Relaxed structures from a DFT study of interstitial H in amorphous In-Ga-Zn oxide (In:Ga:Zn = 3:2:1)

They can include metastable forms and reference structures, such as a clean host or a free molecule. Learned potentials proposed many of the starting structures, and made any amorphous part.

A periodic cell (Ga24HIn36O102Zn12, charge -1), relaxed in HSE06:
175
Lattice="13.0278 0 0 0 13.0278 0 0 0 13.0278" pbc="T T T"
Ga 2.691 5.667 0.122
O 7.742 5.781 0.053
In 6.229 11.131 0.209
In 3.61 0.915 0.35
O 8.589 10.291 0.273
O 9 0.874 0.416
O 7.008 2.889 0.413
O 4.391 6.11 0.743
O 9.795 8.063 0.717
O 3.851 3.119 0.826
In 12.593 5.128 0.769
Ga 10.451 9.817 0.91
O 11.104 11.517 1.048
Ga 2.84 10.681 1.142
O 5.799 12.949 1.16
In 10.442 2.268 1.326
O 1.629 4.896 1.346
In 7.722 8.47 1.298
O 1.169 9.97 1.336
Zn 7.613 4.508 1.579
O 0.596 12.706 1.741
In 7.443 1.257 1.792
O 11.532 3.892 1.915
O 3.544 8.68 1.865
O 6.438 10.12 2.012
Ga 2.571 3.433 2.107
O 1.042 2.465 2.323
O 12.264 6.578 2.32
O 3.22 0.797 2.367
O 8.707 2.883 2.506
Ga 4.908 6.104 2.537
In 12.726 10.979 2.461
O 8.855 5.774 2.622
In 10.321 7.267 2.604
O 3.853 11.138 2.613
O 11.264 9.451 2.675
O 6.052 4.724 2.836
Ga 4.955 9.425 2.837
Ga 1.461 0.786 2.88
O 5.93 7.635 2.93
O 11.311 1.405 3.028
O 8.64 8.562 3.217
In 4.913 12.898 3.178
O 8.486 12.96 3.308
O 6.175 1.555 3.524
Zn 2.707 7.875 3.478
In 12.497 3.065 3.566
O 3.398 3.284 3.745
O 3.496 6.128 3.688
Ga 10.219 0.276 3.926
In 9.133 4.29 3.994
Zn 7.729 11.415 4.225
O 11.364 11.853 4.186
In 5.462 3.365 4.3
In 12.75 6.417 4.343
O 1.029 10.912 4.266
In 7.363 7.478 4.415
Zn 2.932 11.068 4.433
O 0.677 4.549 4.451
O 1.145 7.89 4.536
O 4.034 9.258 4.459
O 0.783 0.886 4.601
O 11.06 4.22 4.664
In 10.705 9.746 4.72
O 5.92 11.734 4.697
O 10.935 7.602 4.785
Zn 7.786 1.421 4.923
O 3.627 12.877 5.016
In 2.635 4.709 5.056
O 7.479 3.59 5.174
O 9.669 1.203 5.415
O 8.572 6.079 5.355
O 9.006 10.667 5.424
In 12.901 12.129 5.564
O 6.825 8.864 5.98
In 1.108 9.247 6.028
In 2.215 1.119 6.086
O 4.445 3.916 6.138
O 12.264 10.184 6.211
Ga 5.215 12.858 6.17
O 6.512 1.08 6.329
In 4.824 9.622 6.305
Ga 11.574 4.361 6.408
Ga 7.479 4.992 6.443
O 6.119 6.244 6.357
O 12.436 6.011 6.526
O 2.471 6.038 6.633
O 2.785 10.326 6.631
In 10.09 6.925 6.654
O 12.126 2.743 7.005
Zn 10.587 1.438 7.065
O 1.902 2.895 7.145
Zn 4.345 5.929 7.11
O 10.039 4.899 7.236
O 1.05 12.719 7.167
In 8.447 10.104 7.324
O 3.871 0.766 7.394
O 10.15 8.854 7.435
O 5.171 11.389 7.388
Ga 6.643 7.735 7.522
Ga 0.97 6.332 7.64
O 4.75 7.96 7.751
O 0.575 8.187 7.81
Zn 7.216 1.948 7.853
O 8.275 6.968 7.922
In 3.907 2.953 7.952
O 7.453 4.07 8
Zn 11.867 9.425 8.062
In 3.13 11.852 8.103
O 11.254 12.978 8.156
O 9.075 1.802 8.329
Ga 0.382 3.079 8.297
O 7.996 11.789 8.499
O 7.034 9.246 8.654
O 0.634 4.895 8.832
O 4.432 4.95 8.891
In 9.403 3.873 8.964
O 5.723 2.327 9.097
In 0.036 12.718 9.148
In 9.52 12.897 9.343
O 2.498 7.114 9.35
Ga 3.999 8.26 9.416
O 12.413 10.622 9.409
In 6.117 11.069 9.371
O 11.327 3.679 9.645
O 4.025 10.038 9.614
O 0.306 1.878 9.746
Ga 8.559 7.202 9.726
O 1.945 12.164 9.702
O 3.171 2.319 9.819
In 6.362 4.333 9.784
Zn 0.979 8.277 9.879
O 9.797 5.855 10.085
O 4.66 12.482 10.068
Ga 4.66 1.264 10.206
Ga 3.5 5.777 10.263
O 7.002 6.381 10.269
O 12.337 7.466 10.301
In 12.152 5.446 10.388
O 8.159 3.626 10.702
O 9.206 8.52 10.826
O 10.056 1.101 10.921
O 4.513 7.254 10.939
O 9.832 11.428 10.938
In 1.726 2.945 11.141
In 3.017 11.146 11.14
H 7.415 1.029 11.195
O 1.36 9.675 11.245
Ga 12.664 10.481 11.203
In 11.648 2.438 11.265
O 6.877 10.812 11.303
Ga 8.607 10.157 11.428
O 2.652 4.809 11.51
O 5.438 4.711 11.642
O 12.723 12.281 11.595
Zn 10.902 7.826 11.73
Ga 8.469 2.034 11.837
O 0.006 4.017 11.834
O 4.914 1.656 11.963
In 9.312 5.099 12.002
Ga 6.34 6.391 12.006
O 11.245 5.962 12.393
O 9.939 3.211 12.507
O 11.899 9.366 12.505
In 10.512 12.68 12.494
O 1.745 1.532 12.588
O 2.122 7.358 12.708
Ga 5.348 3.284 12.795
O 4.208 10.246 12.774
O 6.272 8.037 12.887
In 4.143 8.139 12.933
O 2.535 12.134 12.945
Ga 0.513 0.234 12.996
O 11.916 1.266 13.006
Zn 0.791 8.687 13.006

A periodic cell (Ga24HIn36O102Zn12, charge -1), relaxed in r2SCAN:
175
Lattice="13.0278 0 0 0 13.0278 0 0 0 13.0278" pbc="T T T"
Zn 0.727 8.61 0
Ga 2.769 5.623 0.135
O 7.597 5.942 0.176
In 3.686 0.847 0.306
O 8.947 0.977 0.311
O 7.066 2.879 0.34
O 8.54 10.139 0.279
In 6.243 10.998 0.294
O 9.793 7.889 0.624
O 4.461 6.106 0.735
In 12.8 5.086 0.849
Ga 10.382 9.755 0.841
O 3.99 3.029 0.882
O 11.011 11.49 0.997
O 5.777 12.906 1.141
Ga 2.789 10.669 1.179
In 10.503 2.318 1.341
In 7.685 8.202 1.276
O 1.118 9.938 1.32
O 1.8 4.815 1.405
Zn 7.573 4.439 1.556
O 0.519 12.701 1.709
In 7.46 1.19 1.81
O 3.533 8.669 1.909
O 11.688 3.85 1.974
Ga 2.674 3.305 2.153
O 9.3 5.5 2.152
O 6.523 10.151 2.22
O 3.214 0.769 2.331
O 1.082 2.424 2.301
O 12.428 6.585 2.327
In 12.65 10.959 2.414
O 8.701 2.837 2.483
Ga 4.927 6.068 2.542
In 10.456 7.258 2.596
O 11.173 9.396 2.597
O 3.848 11.117 2.632
Ga 1.455 0.726 2.839
O 6.147 4.745 2.893
O 5.909 7.623 2.919
Ga 4.951 9.416 2.889
O 11.256 1.343 3.028
O 8.598 8.205 3.15
O 8.494 12.789 3.063
In 4.906 12.902 3.193
O 6.229 1.529 3.542
Zn 2.734 7.827 3.505
In 12.555 2.931 3.658
O 3.534 6.078 3.711
Ga 10.138 0.136 3.83
O 3.459 3.187 3.824
Zn 7.586 11.2 3.797
In 9.204 4.305 3.888
O 11.372 11.779 4.123
O 1.045 10.962 4.198
In 5.533 3.338 4.36
In 12.835 6.343 4.364
O 0.74 4.476 4.452
In 7.245 7.464 4.536
O 1.171 7.89 4.532
O 4.055 9.221 4.517
Zn 2.94 11.056 4.462
O 0.724 0.954 4.554
O 11.08 4.141 4.698
O 11.034 7.535 4.722
O 5.912 11.734 4.712
In 10.742 9.69 4.763
O 8.891 10.537 5.04
O 3.589 12.901 4.997
Zn 7.801 1.469 5.08
In 2.674 4.671 5.113
O 7.575 3.579 5.161
O 8.653 6.029 5.237
O 9.626 0.997 5.381
In 12.906 12.162 5.508
In 2.196 1.18 6.04
O 6.852 8.918 6.033
In 1.144 9.254 6.02
Ga 5.188 12.891 6.148
O 4.533 4.028 6.153
O 12.33 10.241 6.21
O 6.388 1.207 6.335
O 6.266 6.335 6.326
Ga 7.578 4.976 6.434
In 4.858 9.683 6.358
Ga 11.537 4.331 6.459
O 12.471 5.956 6.545
O 2.528 6.088 6.644
In 10.141 6.903 6.605
O 2.797 10.367 6.629
Zn 10.57 1.417 7.005
O 12.147 2.702 6.977
O 10.216 8.922 7.039
O 1.906 2.989 7.078
Zn 4.449 5.996 7.076
In 8.488 10.207 7.063
O 1.03 12.783 7.139
O 10.031 4.927 7.312
O 3.817 0.818 7.383
O 5.136 11.473 7.412
Ga 1.011 6.33 7.662
Ga 6.758 7.862 7.663
O 4.857 7.974 7.829
O 0.565 8.191 7.767
H 9.261 11.601 7.8
In 3.908 3.002 7.916
O 8.41 7.119 8.023
Zn 11.812 9.444 8.004
Zn 7.142 1.487 8.112
O 7.485 4.283 8.076
In 3.078 11.924 8.11
O 11.215 0.044 8.241
O 9.07 1.862 8.183
Ga 0.385 3.097 8.287
O 7.12 9.56 8.572
O 0.685 4.893 8.881
O 4.388 5.001 8.866
O 5.643 2.367 9.05
In 9.325 3.803 9.055
In 13.008 12.727 9.13
O 7.334 12.852 9.162
O 2.455 7.155 9.341
In 9.397 12.962 9.341
Ga 3.993 8.265 9.45
O 12.347 10.568 9.408
In 6.057 11.235 9.436
O 11.317 3.706 9.582
O 4.023 10.038 9.646
O 0.287 1.892 9.739
O 1.824 12.064 9.694
O 3.121 2.358 9.788
In 6.302 4.342 9.759
Zn 0.901 8.349 9.789
Ga 8.611 7.059 9.865
O 12.23 7.47 10.061
O 4.441 12.514 10.099
Ga 4.599 1.293 10.161
Ga 3.409 5.78 10.226
O 6.918 6.452 10.233
In 12.113 5.446 10.429
O 9.739 5.768 10.535
O 7.932 3.269 10.595
O 9.219 8.54 10.789
O 9.717 11.475 10.928
O 9.911 1.238 10.953
O 4.449 7.225 10.978
In 1.694 2.944 11.13
In 11.616 2.47 11.223
Ga 12.666 10.495 11.199
In 2.973 11.133 11.151
O 1.324 9.619 11.258
Ga 8.542 10.138 11.406
O 6.806 10.767 11.352
O 2.663 4.787 11.523
Zn 10.976 7.917 11.526
O 5.439 4.72 11.642
O 12.675 12.298 11.579
O 5.008 1.627 11.908
O 13.019 3.991 11.851
Ga 8.559 2.363 12.034
Ga 6.25 6.449 11.975
O 11.625 6.179 12.484
O 11.873 9.371 12.487
In 10.475 12.716 12.456
O 1.793 1.526 12.583
O 9.976 3.502 12.602
Ga 5.376 3.264 12.733
In 9.62 5.606 12.802
O 2.084 7.296 12.775
O 6.198 8.155 12.844
O 4.17 10.259 12.832
Ga 0.528 0.243 12.965
O 11.895 1.293 12.97
In 4.067 8.154 12.953
O 2.46 12.119 12.96

A periodic cell (Ga24HIn36O102Zn12, charge -1), relaxed in HSE06:
175
Lattice="13.0278 0 0 0 13.0278 0 0 0 13.0278" pbc="T T T"
Ga 2.775 5.627 0.116
O 7.626 5.879 0.192
In 3.643 0.855 0.299
O 8.969 1.008 0.332
O 7.058 2.846 0.324
O 8.577 10.146 0.287
In 6.186 11.029 0.295
O 9.782 7.877 0.645
O 4.461 6.095 0.743
Ga 10.417 9.735 0.806
O 3.972 3.019 0.859
In 12.816 5.108 0.897
O 11.054 11.47 0.96
O 5.796 12.918 1.15
Ga 2.795 10.658 1.155
In 10.499 2.345 1.347
In 7.699 8.277 1.283
O 1.121 9.938 1.287
O 1.808 4.825 1.389
Zn 7.576 4.425 1.558
O 0.531 12.703 1.688
In 7.474 1.19 1.816
O 3.543 8.666 1.906
O 11.709 3.847 1.973
Ga 2.676 3.317 2.138
O 9.327 5.512 2.198
O 6.513 10.137 2.174
O 3.21 0.765 2.321
O 1.09 2.436 2.314
O 12.41 6.58 2.386
In 12.662 10.956 2.387
O 8.693 2.857 2.485
Ga 4.931 6.076 2.546
In 10.449 7.274 2.622
O 11.182 9.403 2.59
O 3.858 11.12 2.598
Ga 1.451 0.732 2.826
O 6.139 4.745 2.889
Ga 4.952 9.42 2.883
O 11.261 1.365 3.022
O 5.896 7.629 2.953
O 8.518 12.798 3.063
O 8.588 8.216 3.153
In 4.904 12.912 3.17
O 6.223 1.536 3.531
Zn 2.74 7.833 3.504
In 12.557 2.95 3.652
O 3.534 6.085 3.71
Ga 10.16 0.152 3.827
O 3.469 3.218 3.796
Zn 7.617 11.23 3.834
In 9.202 4.311 3.901
O 11.382 11.784 4.116
O 1.054 10.955 4.161
In 5.528 3.34 4.336
In 12.834 6.365 4.395
Zn 2.948 11.052 4.43
O 0.743 0.934 4.545
O 0.73 4.486 4.469
In 7.247 7.477 4.532
O 4.056 9.258 4.516
O 1.189 7.885 4.557
O 11.06 4.097 4.714
O 11.016 7.55 4.743
O 5.917 11.753 4.667
In 10.749 9.696 4.751
O 3.591 12.89 4.983
Zn 7.805 1.482 5.094
In 2.675 4.677 5.09
O 8.902 10.509 5.072
O 7.564 3.587 5.153
O 8.63 6.038 5.25
O 9.635 0.995 5.375
In 12.934 12.13 5.471
In 2.191 1.147 6.04
O 6.833 8.909 6.02
In 1.154 9.239 6.039
O 4.522 4 6.139
Ga 5.186 12.863 6.118
O 12.341 10.22 6.182
O 6.393 1.163 6.33
O 6.246 6.332 6.333
Ga 7.545 4.978 6.425
In 4.84 9.658 6.373
Ga 11.526 4.336 6.463
O 12.456 5.957 6.536
In 10.108 6.906 6.615
O 2.788 10.353 6.645
O 2.514 6.045 6.652
Zn 10.579 1.376 7.005
O 12.116 2.72 7.023
O 1.913 2.948 7.07
Zn 4.434 5.979 7.088
O 10.219 8.903 7.078
In 8.514 10.194 7.097
O 1.001 12.772 7.119
O 10.023 4.936 7.314
O 3.811 0.803 7.366
O 5.125 11.456 7.389
Ga 6.751 7.86 7.639
Ga 0.99 6.308 7.656
O 4.856 7.97 7.834
O 0.584 8.172 7.765
H 9.275 11.599 7.805
In 3.913 2.987 7.905
O 8.387 7.123 8.05
Zn 11.833 9.434 8.001
Zn 7.099 1.418 8.118
O 7.476 4.276 8.063
In 3.088 11.921 8.1
O 9.037 1.807 8.153
O 11.201 0.054 8.292
Ga 0.418 3.084 8.265
O 7.09 9.569 8.539
O 0.649 4.875 8.862
O 4.404 4.979 8.871
In 9.299 3.711 8.973
O 5.632 2.355 9.06
In 13.004 12.719 9.128
O 7.338 12.809 9.173
O 2.49 7.144 9.349
O 12.331 10.581 9.403
In 6.046 11.219 9.44
In 9.39 12.971 9.373
Ga 4.019 8.254 9.467
O 0.254 1.912 9.728
O 11.207 3.781 9.668
O 4.038 10.025 9.665
O 1.822 12.05 9.661
O 3.1 2.354 9.769
In 6.316 4.337 9.76
Zn 0.943 8.323 9.796
Ga 8.587 7.12 9.896
O 12.29 7.446 10.061
O 4.427 12.507 10.062
Ga 4.569 1.285 10.153
Ga 3.443 5.772 10.234
O 6.945 6.415 10.275
In 12.126 5.453 10.484
O 7.965 3.314 10.584
O 9.832 6.042 10.708
O 9.184 8.658 10.719
O 9.888 1.277 10.964
O 4.474 7.212 10.982
O 9.7 11.536 10.963
In 1.68 2.942 11.116
In 2.959 11.127 11.132
In 11.595 2.493 11.228
O 1.315 9.633 11.242
Ga 12.65 10.494 11.189
Zn 10.928 7.895 11.421
Ga 8.53 10.198 11.431
O 6.788 10.8 11.38
O 2.664 4.781 11.511
O 5.442 4.691 11.643
O 12.68 12.296 11.57
O 13.024 3.973 11.836
O 4.967 1.603 11.903
Ga 8.571 2.409 12.044
Ga 6.29 6.395 12.017
O 11.846 9.337 12.435
In 10.463 12.743 12.483
O 1.77 1.514 12.556
O 9.969 3.54 12.637
O 11.703 6.185 12.552
Ga 5.37 3.231 12.724
O 2.118 7.307 12.768
O 4.167 10.231 12.815
In 9.671 5.659 12.871
O 6.224 8.102 12.866
O 2.497 12.111 12.939
Ga 0.493 0.254 12.953
O 11.877 1.301 12.96
In 4.101 8.136 12.959
Zn 0.727 8.603 12.992
